Relaxed structures: amorphous SiO2/HfO2 with an oxide layer of 75% W and 25% Ta

Each slab has the added oxide between SiO2 below and HfO2 above. Learned potentials melted, quenched and relaxed it. DFT then relaxed only its middle, for up to 12 steps.

A slab (Hf24O119Si24Ta2W6), relaxed in r2SCAN:
175
Lattice="10.5 0 0 0 10.5 0 0 0 30" pbc="T T F"
O 2.104 0.169 5.123
O 1.002 2.716 5.06
O 2.278 7.878 5.082
O 9.487 4.816 5.177
O 1.642 5.239 5.189
O 3.65 2.209 5.325
O 10.461 9.365 5.385
Si 0.465 4.179 5.602
Si 2.14 1.703 5.675
Si 1.547 9.244 5.664
O 7.857 9.764 5.731
O 6.905 5.936 5.825
O 4.192 6.049 5.767
Si 2.596 6.413 5.787
O 9.032 7.354 5.768
O 5.622 3.816 5.924
Si 8.516 5.862 6.038
O 6.033 1.217 6.097
Si 9.152 8.893 6.196
Si 4.952 2.414 6.273
Si 5.515 5.344 6.44
Si 6.982 0.121 6.799
O 0.287 3.91 7.192
O 2.01 1.713 7.311
O 2.138 6.531 7.342
O 1.738 9.137 7.267
O 8.753 5.523 7.602
O 6.092 9.52 7.629
O 8.085 0.843 7.782
O 4.447 2.524 7.823
O 9.304 9.105 7.832
O 5.449 5.414 8.076
O 3.814 0.083 8.191
Si 2.284 7.912 8.164
Si 9.769 4.477 8.293
Si 3.244 1.565 8.353
O 3.886 8.082 8.413
Si 4.805 9.402 8.6
Si 9.001 10.416 8.803
O 8.904 3.395 9.181
O 10.381 0.56 9.346
O 0.034 5.276 9.45
Si 5.398 5.104 9.617
O 1.551 7.401 9.554
O 2.926 2.082 9.811
O 6.434 3.912 9.989
O 2.223 9.816 10.014
O 3.939 4.613 10.061
O 5.379 9.578 10.069
O 8.161 10.169 10.223
Si 7.899 3.438 10.438
Si 0.861 6.237 10.402
O 5.695 6.482 10.46
Si 0.923 10.49 10.505
O 7.866 2.038 11.244
O 1.793 5.3 11.329
Si 2.85 1.687 11.363
O 10.436 9.533 11.415
Si 3.238 4.647 11.514
Si 7.831 0.456 11.613
O 1.327 1.188 11.611
O 8.273 4.588 11.606
O 10.396 6.907 11.558
Si 5.024 9.875 11.583
O 3.981 0.586 11.825
Si 5.205 6.84 11.968
O 3.131 3.133 12.096
O 4.721 8.379 12.224
O 6.421 10.43 12.212
O 4.109 5.722 12.418
Si 0 8.278 12.357
O 6.581 6.552 12.849
O 8.7 0.291 13.067
W 7.558 5.017 13.254
O 1.347 8.431 13.331
O 9.265 8.348 13.445
O 6.415 3.81 13.453
O 2.849 0.566 14.145
O 9.141 4.336 14.119
O 3.789 3.308 14.611
W 9.054 9.808 14.644
Ta 2.219 9.324 14.723
O 3.824 8.445 15.013
O 0.212 10.363 15.087
O 7.518 5.89 15.162
W 3.43 1.847 15.369
O 7.695 0.102 15.629
W 8.945 5.019 15.858
O 0.102 5.843 15.892
O 9.059 8.436 15.919
O 1.793 7.907 16.223
O 4.967 1.45 16.255
O 2.026 2.271 16.411
O 2.62 10.165 16.569
O 8.436 3.619 16.701
Hf 10.451 7.537 17.044
W 3.665 8.093 16.962
O 4.261 6.459 17.134
Hf 6.333 0.209 17.179
O 5.154 9.144 17.162
Hf 1.28 0.734 17.612
O 9.013 6.054 17.722
O 10.139 2.142 17.802
O 0.116 9.532 17.876
O 3.033 8.046 18.68
O 7.613 10.281 18.66
O 5.592 1.226 18.854
O 2.756 1.284 18.894
O 0.62 7.1 18.975
O 3.112 4.31 19.102
O 5.606 4.324 19.128
O 0.372 4.338 19.204
O 5.899 7.394 19.155
Hf 4.436 6.084 19.295
Hf 4.267 2.675 19.459
W 9.852 2.686 19.477
O 8.781 7.851 19.505
O 0.363 0.845 19.609
O 8.541 4.116 19.598
Ta 9.511 5.989 19.595
Hf 9.41 9.776 19.586
O 8.464 1.736 20.196
Hf 6.664 0.584 20.563
Hf 1.762 7.907 20.59
Hf 1.836 4.433 20.688
Hf 6.804 4.392 20.718
O 2.905 6.224 20.744
Hf 6.985 7.892 20.695
Hf 2.003 0.77 20.813
O 2.845 9.55 20.811
O 8.056 6.054 20.931
O 5.732 2.536 21.085
O 3.017 2.6 21.064
O 0.382 2.732 21.104
O 0.281 9.324 21.108
O 5.588 9.506 21.13
O 8.07 9.669 21.095
O 5.516 5.927 21.173
O 0.304 5.975 21.173
O 1.478 0.781 22.81
O 6.724 0.777 22.798
O 1.481 4.279 22.816
O 6.728 4.284 22.8
O 1.478 7.774 22.809
O 6.726 7.776 22.804
O 4.198 0.77 22.998
O 9.453 0.78 22.999
O 4.203 4.273 23.007
O 9.454 4.276 23.004
O 4.201 7.77 23.004
O 9.452 7.778 22.998
Hf 0.071 2.528 23.298
Hf 5.314 2.522 23.282
Hf 0.072 6.027 23.295
Hf 5.32 6.023 23.292
Hf 0.069 9.527 23.289
Hf 5.315 9.522 23.287
Hf 2.733 0.769 24.394
Hf 7.981 0.777 24.383
Hf 2.736 4.27 24.4
Hf 7.981 4.276 24.386
Hf 2.733 7.769 24.395
Hf 7.984 7.777 24.386
O 6.689 2.529 24.749
O 1.442 2.522 24.773
O 3.885 2.517 24.817
O 9.129 2.526 24.819
O 1.441 6.029 24.771
O 3.885 6.019 24.822
O 6.691 6.028 24.765
O 9.131 6.029 24.813
O 1.442 9.526 24.761
O 3.884 9.519 24.82
O 6.689 9.533 24.756
O 9.131 9.527 24.812

A slab (Hf24O119Si24Ta2W6), relaxed in r2SCAN:
175
Lattice="10.5 0 0 0 10.5 0 0 0 31" pbc="T T F"
O 3.56 4.599 5.44
O 1.228 3.155 5.643
O 6.222 5.467 5.694
O 5.62 2.829 5.766
O 1.014 5.761 5.793
O 0.452 0.403 6.037
Si 5.069 4.354 6.087
Si 2.032 4.522 6.092
O 8.871 6.285 6.108
O 6.392 0.08 6.151
O 6.923 8.059 6.215
O 0.21 8.219 6.298
Si 7.275 6.494 6.449
Si 0.953 1.858 6.604
Si 10.4 6.647 6.594
Si 6.131 1.59 6.718
Si 7.186 9.444 7.03
Si 10.399 9.663 6.97
O 8.786 9.761 7.14
O 2.431 1.623 7.213
O 7.603 1.926 7.277
O 10.278 2.245 7.658
O 4.848 4.446 7.693
O 2.263 4.556 7.704
O 5.017 1.381 7.872
O 8.531 4.134 8.033
O 7.056 6.276 8.041
Si 8.781 2.547 8.165
O 0.083 6.417 8.204
Si 3.51 1.493 8.405
O 0.661 9.747 8.416
O 6.623 9.384 8.565
Si 3.548 4.322 8.662
Si 7.683 5.137 8.972
O 3.064 0.186 9.215
O 3.448 2.837 9.31
Si 1.525 10.353 9.645
O 8.595 2.108 9.694
O 6.568 4.381 9.846
Si 10.262 6.166 9.796
O 3.658 5.357 9.858
O 8.703 5.803 9.996
Si 7.088 9.444 10.138
O 0.764 1.16 10.277
O 0.612 5.001 10.541
O 8.672 9.177 10.47
O 6.841 0.45 10.762
O 10.387 7.386 10.82
O 1.708 9.284 10.822
O 6.273 8.246 10.891
Si 7.931 1.627 11.09
Si 3.676 5.005 11.436
Si 6.483 4.29 11.463
Si 9.399 8.332 11.69
Si 0.236 1.456 11.805
O 7.288 2.929 11.852
O 2.521 4.01 11.913
O 4.948 4.136 11.897
O 9.167 1.023 11.96
Si 0.968 4.394 12.013
O 3.46 6.49 12.015
O 6.843 5.757 12.058
O 0.185 3.011 12.21
Si 6.634 7.36 12.224
Si 1.489 9.507 12.411
O 8.15 7.837 12.631
O 1.269 0.595 12.733
O 0.002 8.909 12.749
O 2.834 8.891 13.089
Si 3.723 7.521 13.222
O 5.361 7.647 13.23
O 0.877 5.324 13.369
O 8.637 4.815 14.226
O 3.009 6.816 14.501
Ta 1.866 5.397 15.031
O 4.079 1.365 15.158
O 3.309 4.281 15.185
O 5.295 9.247 15.286
O 6.433 3.615 15.424
O 10.228 1.107 15.546
O 0.779 3.686 15.591
W 7.836 4.781 15.712
O 6.78 6.276 15.722
Hf 4.629 3.193 16.206
W 4.434 10.459 16.212
W 10.363 2.471 16.55
O 8.686 3.12 16.67
O 1.323 6.3 16.66
O 2.877 9.804 16.767
O 9.093 5.602 16.924
Hf 5.983 7.681 16.925
O 4.085 7.385 16.962
O 7.887 8.657 16.999
O 5.494 1.429 17.156
O 0.295 8.849 17.318
O 3.02 2.554 17.569
O 4.995 4.383 17.696
O 5.443 9.679 17.768
Hf 2.474 8.012 17.948
O 8.217 0.432 18.023
O 0.541 1.698 18.148
W 9.258 9.045 18.117
O 0.84 4.119 18.227
Ta 0.016 5.771 18.23
W 6.531 0.598 18.574
O 6.314 6.685 18.684
O 9.12 7.391 18.901
W 2.001 2.639 19.021
O 1.149 6.892 19.247
O 3.561 6.868 19.335
Hf 4.796 5.341 19.361
O 6.332 2.083 19.584
O 2.601 9.209 19.564
O 3.123 4.06 19.71
O 9.693 9.818 19.736
O 9.463 5.043 19.757
O 6.41 9.998 19.945
O 2.756 1.339 19.994
Hf 7.777 6.284 20.184
O 6.394 4.733 20.493
O 1.031 3.19 20.83
Hf 2.583 7.184 21.098
O 7.435 7.954 21.086
Hf 2.842 10.182 21.272
Hf 6.401 2.895 21.439
O 8.355 3.014 21.621
Hf 9.854 4.222 21.595
O 4.182 8.518 21.566
O 3.941 5.72 21.654
O 1.233 8.575 21.712
Hf 10.01 9.671 21.676
Hf 2.797 3.972 21.776
Hf 6.142 9.233 21.806
O 0.965 0.52 21.944
O 4.712 0.446 21.958
O 4.559 3.238 21.957
O 1.24 5.583 21.956
O 8.443 5.709 21.997
O 8.065 10.436 22.071
O 2.836 2.125 23.58
O 6.339 2.128 23.577
O 9.83 2.131 23.581
O 2.852 7.374 23.573
O 6.346 7.377 23.573
O 9.838 7.379 23.58
O 2.844 4.847 23.773
O 6.345 4.849 23.775
O 9.844 4.853 23.783
O 2.841 10.099 23.769
O 6.345 10.102 23.768
O 9.843 10.101 23.772
Hf 1.092 0.715 24.062
Hf 4.593 0.716 24.058
Hf 8.092 0.72 24.06
Hf 1.097 5.962 24.063
Hf 4.596 5.965 24.059
Hf 8.093 5.968 24.065
Hf 2.842 3.378 25.166
Hf 6.341 3.379 25.165
Hf 9.84 3.379 25.17
Hf 2.847 8.627 25.158
Hf 6.345 8.63 25.158
Hf 9.844 8.631 25.163
O 1.086 2.083 25.536
O 4.591 2.085 25.532
O 8.085 2.086 25.538
O 1.101 7.333 25.53
O 4.6 7.335 25.531
O 8.09 7.338 25.537
O 1.096 4.525 25.595
O 4.59 4.528 25.591
O 8.091 4.529 25.595
O 1.094 9.774 25.589
O 4.594 9.778 25.583
O 8.096 9.78 25.586

A slab (Hf24O119Si24Ta2W6), relaxed in r2SCAN:
175
Lattice="10.5 0 0 0 10.5 0 0 0 31" pbc="T T F"
O 8.038 7.598 5.452
O 1.297 8.131 5.538
O 9.515 9.741 5.475
O 1.598 0.231 5.702
O 1.614 5.299 5.655
O 8.597 4.931 5.838
O 6.602 9.758 5.931
O 2.584 2.646 5.952
Si 0.568 9.525 6.035
Si 8.099 9.102 6.082
O 4.185 0.449 6.413
O 0.085 3.268 6.45
Si 8.619 6.443 6.416
Si 1.216 6.733 6.379
Si 2.69 1.112 6.535
Si 1.607 3.85 6.46
O 10.165 6.702 6.818
Si 9.147 3.828 6.914
O 7.977 2.748 7.08
Si 5.559 10.349 7.071
O 2.138 6.81 7.714
O 8.351 9.051 7.694
O 0.426 9.484 7.662
O 6.371 1.012 7.818
O 7.773 6.522 7.789
O 2.039 4.202 7.978
O 2.243 1.185 8.104
O 9.152 0.88 8.28
Si 7.746 1.691 8.275
O 5.19 9.317 8.303
O 9.245 4.48 8.422
Si 9.56 9.828 8.45
Si 2.451 5.575 8.726
O 6.657 4.666 9.049
Si 8.066 5.465 8.97
O 4.051 5.562 8.972
Si 2.69 1.133 9.644
O 4.278 0.804 9.744
O 7.634 2.123 9.845
Si 5.16 9.941 9.799
Si 5.277 5.021 9.898
O 1.49 5.617 10
O 9.681 9.34 9.967
O 6.691 10.233 10.21
O 2.397 2.539 10.388
O 8.461 6.07 10.409
O 1.907 10.497 10.501
O 5.005 3.583 10.583
Si 7.332 1.001 10.98
O 4.578 9.033 10.992
O 5.272 6.043 11.191
Si 1.453 5.648 11.606
Si 9.405 9.471 11.556
O 8.535 0.326 11.815
Si 8.964 6.533 11.884
O 6.192 1.622 11.951
Si 2.311 2.738 12.003
Si 5.294 2.971 12.031
O 2.711 6.588 11.978
O 0.048 6.269 12.059
O 8.663 8.118 12.055
Si 1.644 10.447 12.121
O 1.648 4.177 12.268
Si 4.246 6.361 12.444
O 0.295 9.616 12.354
O 9.004 3.174 12.457
O 1.494 1.49 12.627
O 3.828 2.615 12.624
Si 4.387 9.184 12.604
O 2.905 9.755 12.865
O 6.188 3.83 13.101
O 8.204 5.698 13.071
O 4.684 7.719 13.188
O 5.471 10.129 13.373
O 4.171 5.185 13.534
W 8.185 3.934 13.752
O 7.68 1.824 14.213
W 6.24 0.871 14.546
O 5.101 2.113 15.026
Ta 5.052 4.328 15.002
O 9.338 4.033 15.118
O 6.93 4.117 15.418
O 0.882 8.847 15.404
O 5.002 5.82 16.012
O 6.655 10.439 15.97
O 3.531 3.844 16.182
O 2.688 6.875 16.614
W 1.828 8.567 16.806
O 2.984 9.828 16.914
O 8.224 6.228 17.008
O 8.384 2.144 17.128
Ta 8.36 4.017 17.103
W 3.39 5.314 17.306
O 8.477 9.032 17.375
Hf 7.584 0.461 17.802
O 6.865 4.224 18.097
W 7.903 7.54 18.154
O 5.882 1.127 18.342
O 1.994 4.789 18.272
O 6.187 8.053 18.332
O 0.734 8.479 18.257
O 0.147 0.903 18.379
O 9.762 4.29 18.354
O 4.612 5.351 18.557
O 9.123 7.505 19.569
O 1.925 2.58 19.809
O 3.359 7.602 19.811
O 7.667 10.379 19.762
Hf 0.593 4.345 19.867
O 7.034 6.313 19.864
W 0.813 1.007 19.953
Hf 5.994 4.456 19.955
O 2.042 10.09 19.966
O 7.242 2.774 20.117
Hf 5.858 1.126 20.329
O 4.675 2.966 20.307
O 1.076 6.293 20.306
Hf 5.314 7.693 20.284
Hf 0.58 8.257 20.28
O 5.06 9.725 20.325
O 10.128 2.399 20.691
O 10.154 10.224 20.794
O 4.72 5.69 21.058
O 9.532 4.8 21.181
Hf 2.919 6.453 21.473
Hf 8.38 6.459 21.46
Hf 8.346 9.71 21.546
Hf 3.104 2.66 21.555
Hf 8.449 3.032 21.59
Hf 3.399 9.741 21.567
O 4.369 1.053 21.848
O 2.051 4.471 21.83
O 7.028 8.128 21.824
O 9.617 8.02 21.852
O 1.79 1.142 21.996
O 7.331 1.064 22.015
O 7.1 4.634 21.95
O 1.784 8.249 21.97
O 4.325 8.027 22.098
O 2.974 2.86 23.642
O 8.226 2.859 23.645
O 2.977 6.359 23.638
O 8.228 6.358 23.644
O 2.977 9.86 23.64
O 8.227 9.859 23.644
O 0.447 2.86 23.836
O 5.697 2.857 23.835
O 0.448 6.36 23.835
O 5.701 6.358 23.835
O 0.448 9.859 23.832
O 5.699 9.86 23.836
Hf 1.562 1.111 24.123
Hf 6.814 1.11 24.128
Hf 1.562 4.611 24.122
Hf 6.813 4.607 24.126
Hf 1.564 8.11 24.121
Hf 6.815 8.109 24.125
Hf 4.226 2.857 25.226
Hf 9.477 2.859 25.23
Hf 4.227 6.358 25.223
Hf 9.478 6.359 25.228
Hf 4.227 9.858 25.225
Hf 9.479 9.858 25.227
O 0.125 1.107 25.649
O 2.931 1.111 25.598
O 8.183 1.111 25.603
O 2.93 4.614 25.597
O 5.372 4.607 25.648
O 8.181 4.611 25.602
O 0.125 8.109 25.648
O 2.932 8.112 25.595
O 5.373 8.107 25.648
O 8.182 8.112 25.601
O 5.373 1.108 25.653
O 0.124 4.61 25.651

A slab (Hf24O119Si24Ta2W6), relaxed in r2SCAN:
175
Lattice="10.5 0 0 0 10.5 0 0 0 30" pbc="T T F"
O 3.55 8.438 5.024
O 6.117 7.909 5.086
O 0.806 8.001 5.219
O 8.722 7.001 5.257
O 2.307 5.9 5.465
Si 2.321 7.546 5.646
O 5.354 0.035 5.683
O 6.654 5.325 5.726
Si 4.986 8.916 5.711
Si 7.18 6.887 5.816
O 6.625 2.439 6.088
Si 10.06 7.42 6.123
Si 6.469 0.862 6.608
O 7.717 10.283 6.552
O 0.992 3.598 6.659
Si 6.401 3.985 6.669
Si 1.484 5.181 6.714
O 0.138 6.085 6.883
O 4.889 4.062 7.239
O 9.618 8.591 7.175
O 7.299 7.582 7.302
O 2.421 7.739 7.261
O 4.834 8.659 7.317
Si 8.091 9.01 7.539
O 7.447 4.266 7.868
O 2.571 5.163 7.94
Si 1.266 2.675 7.994
O 0.709 1.144 8.107
Si 3.432 8.661 8.111
O 2.777 10.134 8.104
O 6.251 1.048 8.233
O 2.889 2.609 8.185
Si 3.678 4.028 8.305
O 7.997 9.601 9.017
Si 1.48 0.038 9.064
O 0.748 3.555 9.232
Si 7.866 4.556 9.364
Si 6.809 0.108 9.468
O 8.663 5.944 9.605
O 3.467 8.207 9.641
O 4.07 4.588 9.827
O 0.596 9.309 9.751
O 8.848 3.41 10
O 5.68 9.588 9.973
O 6.488 4.796 10.117
O 1.887 0.768 10.441
O 7.433 1.037 10.605
Si 10.377 3.615 10.569
Si 4.66 8.566 10.678
Si 5.14 5.4 10.775
O 5.249 7.056 10.889
Si 9.187 6.08 11.142
O 10.432 5.055 11.301
O 9.689 7.567 11.253
Si 0.138 8.842 11.26
O 0.506 2.57 11.632
Si 1.665 1.472 11.882
O 4.068 9.539 11.86
O 9.692 9.914 12.028
Si 7.142 1.597 12.088
O 7.341 3.168 12.105
O 3.233 1.704 12.243
O 5.396 4.926 12.325
O 8.044 5.703 12.251
O 2.998 6.175 12.258
O 1.361 8.454 12.294
O 5.673 1.106 12.431
Si 4.234 0.485 12.661
Si 6.944 4.595 12.714
O 1.188 0.654 13.208
O 8.136 1.028 13.214
W 2.481 7.367 13.36
Si 8.856 10.114 13.402
O 7.832 8.96 13.855
O 3.967 8.079 14.007
O 0.446 4.178 14.052
O 4.047 0.194 14.231
O 6.992 4.304 14.324
O 6.404 6.739 14.541
O 9.812 10.246 14.73
O 1.857 6.48 14.8
W 1.003 0.37 15.106
O 2.043 9.41 15.084
O 1.61 2.071 15.367
W 7.203 7.956 15.41
O 5.174 2.483 15.53
W 0.362 3.67 15.666
W 5.784 4.057 15.705
O 5.886 9.403 15.7
W 4.057 9.485 15.695
O 8.975 7.432 15.785
O 9.601 2.322 15.922
O 4.343 5.135 15.955
O 9.728 4.934 16.4
O 3.73 7.902 16.551
Hf 2.732 6.136 16.691
O 1.703 4.275 16.866
O 3.539 0.099 16.967
O 0.697 0.213 16.956
O 6.761 7.427 17.092
O 6.765 4.031 17.163
O 0.983 7.335 17.275
Ta 9.677 6.623 17.424
Hf 9.488 1.422 17.722
O 8.287 10.435 17.959
O 8.997 7.976 18.59
Hf 2.066 0.421 18.74
O 8.303 5.584 18.724
O 2.945 5.9 18.732
O 0.555 1.997 18.814
O 3.007 2.259 18.848
O 8.189 2.463 18.793
O 0.355 5.669 18.862
O 5.764 2.273 18.989
O 5.753 5.581 18.96
O 3.039 9.057 18.972
Hf 6.849 7.318 19.146
O 6.042 9.231 19.065
Hf 1.501 3.815 19.241
Hf 6.926 0.577 19.304
Ta 6.851 3.926 19.28
Hf 1.567 7.625 19.399
O 0.593 9.581 19.501
Hf 4.237 5.68 20.427
Hf 9.405 9 20.444
Hf 4.242 2.196 20.454
Hf 9.54 5.513 20.501
Hf 4.399 9.204 20.47
O 5.351 7.389 20.608
O 2.83 0.464 20.731
O 5.371 0.486 20.733
O 5.389 3.937 20.691
O 0.215 3.972 20.672
O 8.165 0.123 20.781
O 2.862 3.99 20.782
O 7.916 4.198 20.829
O 0.13 7.354 20.783
O 2.854 7.344 20.915
O 8.033 7.427 20.856
O 3.982 2.167 22.55
O 9.231 2.164 22.548
O 3.983 5.656 22.548
O 9.232 5.661 22.548
O 3.985 9.157 22.544
O 9.238 9.159 22.547
O 1.452 2.16 22.739
O 6.703 2.161 22.742
O 1.453 5.659 22.739
O 6.704 5.659 22.744
O 1.458 9.16 22.746
O 6.708 9.158 22.736
Hf 2.569 0.411 23.029
Hf 7.821 0.411 23.024
Hf 2.572 3.91 23.03
Hf 7.821 3.91 23.03
Hf 2.572 7.408 23.026
Hf 7.824 7.409 23.03
Hf 5.234 2.16 24.135
Hf 10.483 2.16 24.133
Hf 5.235 5.658 24.136
Hf 10.486 5.659 24.133
Hf 5.237 9.157 24.128
Hf 10.485 9.158 24.135
O 3.938 0.412 24.5
O 6.379 0.407 24.549
O 9.185 0.413 24.501
O 3.939 3.917 24.509
O 9.19 3.917 24.506
O 3.942 7.41 24.498
O 9.192 7.412 24.505
O 1.128 0.411 24.558
O 1.133 3.907 24.556
O 6.383 3.906 24.56
O 1.134 7.407 24.556
O 6.384 7.411 24.556

A slab (Hf24O119Si24Ta2W6), relaxed in r2SCAN:
175
Lattice="10.5 0 0 0 10.5 0 0 0 31" pbc="T T F"
O 10.174 3.996 5.439
O 0.719 6.55 5.507
O 10.313 9.225 5.599
O 7.575 3.194 5.741
O 9.475 1.37 5.83
O 2.319 4.42 5.817
O 6.128 1.006 5.917
Si 9.132 2.937 6.147
O 4.923 3.544 6.091
Si 0.816 5 6.071
Si 0.765 8.012 6.21
O 2.261 8.677 6.271
Si 6.217 2.586 6.418
O 4.152 6.164 6.359
Si 10.264 0.127 6.484
O 5.412 8.695 6.494
Si 3.755 4.588 6.59
O 3.888 0.28 6.67
O 1.303 0.606 6.7
Si 5.433 10.312 6.811
Si 2.505 10.096 7.073
Si 4.936 7.294 7.236
O 0.504 5.069 7.669
O 6.242 6.45 7.683
O 9.269 3.171 7.751
O 0.287 7.834 7.755
O 9.679 10.195 7.947
O 6.409 2.52 8.043
O 8.171 8.088 8.104
O 3.454 4.271 8.154
O 6.099 10.469 8.294
Si 9.75 4.507 8.537
O 4.032 7.667 8.54
Si 9.619 8.668 8.505
O 8.523 5.543 8.663
Si 7.463 6.754 8.676
O 2.544 9.824 8.665
Si 6.594 1.3 9.104
Si 3.31 8.713 9.548
O 8.116 1.169 9.702
Si 3.19 4.118 9.722
O 10.23 4.167 10.026
O 2.091 2.906 10.054
O 6.853 7.072 10.126
O 9.81 8.43 10.076
O 5.671 1.523 10.406
O 4.654 4.069 10.445
O 2.487 5.392 10.466
O 2.203 8.079 10.541
O 4.421 9.41 10.496
Si 0.688 3.197 10.898
Si 8.773 1.156 11.203
O 10.231 1.911 11.251
Si 9.473 8.648 11.638
Si 6.827 7.039 11.742
O 8.924 10.152 11.775
Si 5.997 1.589 11.998
Si 5.096 4.407 11.991
Si 2.291 5.226 12.085
O 6.298 5.517 12.08
Si 1.921 8.128 12.136
Si 4.681 9.314 12.093
O 7.613 1.734 12.184
O 1.198 4.008 12.238
O 8.352 7.561 12.162
O 5.752 8.113 12.329
O 0.409 8.675 12.424
O 5.306 0.234 12.622
O 5.449 2.964 12.648
O 3.743 4.914 12.736
O 1.825 6.621 12.724
O 3.206 8.953 12.767
O 9 4.33 13.645
O 9.701 1.78 14.604
O 5.991 6.238 14.796
W 9.222 3.582 15.14
O 1.282 9.668 15.345
O 3.402 3.606 15.445
Ta 10.29 0.272 15.622
O 0.65 3.477 15.723
O 7.581 3.127 15.762
O 3.35 6.868 15.854
W 5.021 6.179 16.198
O 8.86 9.794 16.15
O 9.301 5.053 16.328
W 2.2 3.352 16.627
Hf 2.165 8.363 16.627
O 0.582 7.144 16.724
O 3.85 9.63 16.836
O 5.236 4.56 16.988
O 5.308 1.534 17.071
O 10.418 0.993 17.293
O 5.715 7.32 17.349
O 2.367 1.748 17.425
Hf 6.578 3.055 17.53
Ta 9.707 6.359 17.674
O 6.641 9.764 17.704
O 8.255 7.474 17.807
W 4.959 10.474 17.925
O 2.222 4.537 18.001
Hf 8.595 10.432 18.143
O 1.458 9.47 18.213
O 7.844 1.691 18.255
O 7.529 4.658 18.513
O 2.785 7.479 18.628
Hf 6.7 7.894 19.119
Hf 1.351 0.983 19.163
O 10.145 5.245 19.167
O 10.394 7.715 19.285
O 4.244 0.815 19.388
O 5 9.039 19.378
O 10.073 0.025 19.555
O 0.18 2.683 19.562
O 5.742 3.317 19.57
O 5.49 6.224 19.769
W 1.647 8.217 19.781
O 7.911 9.316 19.896
Hf 1.52 4.266 19.953
O 2.535 2.405 20.247
W 6.843 4.877 20.183
O 7.88 6.555 20.406
O 2.213 10.029 20.425
O 1.517 6.341 20.51
Hf 4.366 2.771 21.006
O 3.26 4.591 21.003
Hf 9.927 6.348 21.015
Hf 4.24 9.77 21.133
Hf 9.507 2.598 21.247
O 8.158 4.18 21.191
O 8.16 1.195 21.347
Hf 4.091 6.415 21.282
O 2.952 8.059 21.298
Hf 9.22 10.045 21.295
O 0.245 4.473 21.65
O 5.143 1.037 21.733
O 5.613 4.581 21.7
O 5.438 8.086 21.71
O 0.039 8.203 21.663
O 0.23 1.037 21.754
O 4.286 2.824 23.331
O 9.537 2.826 23.336
O 4.277 6.31 23.334
O 9.527 6.31 23.336
O 4.284 9.814 23.333
O 9.536 9.814 23.334
O 1.56 2.816 23.526
O 6.811 2.819 23.529
O 1.554 6.313 23.531
O 6.803 6.318 23.535
O 1.56 9.811 23.523
O 6.806 9.815 23.53
Hf 0.447 1.063 23.816
Hf 5.696 1.069 23.818
Hf 0.437 4.563 23.822
Hf 5.69 4.567 23.821
Hf 0.442 8.062 23.819
Hf 5.69 8.066 23.822
Hf 3.027 2.815 24.914
Hf 8.278 2.819 24.919
Hf 3.022 6.311 24.918
Hf 8.274 6.316 24.922
Hf 3.026 9.811 24.914
Hf 8.276 9.816 24.916
O 1.879 1.061 25.341
O 4.318 1.067 25.282
O 7.13 1.067 25.344
O 9.57 1.068 25.283
O 1.872 4.562 25.348
O 4.314 4.565 25.292
O 9.564 4.567 25.297
O 1.875 8.064 25.346
O 4.314 8.064 25.289
O 9.566 8.064 25.287
O 7.123 4.567 25.35
O 7.125 8.07 25.352
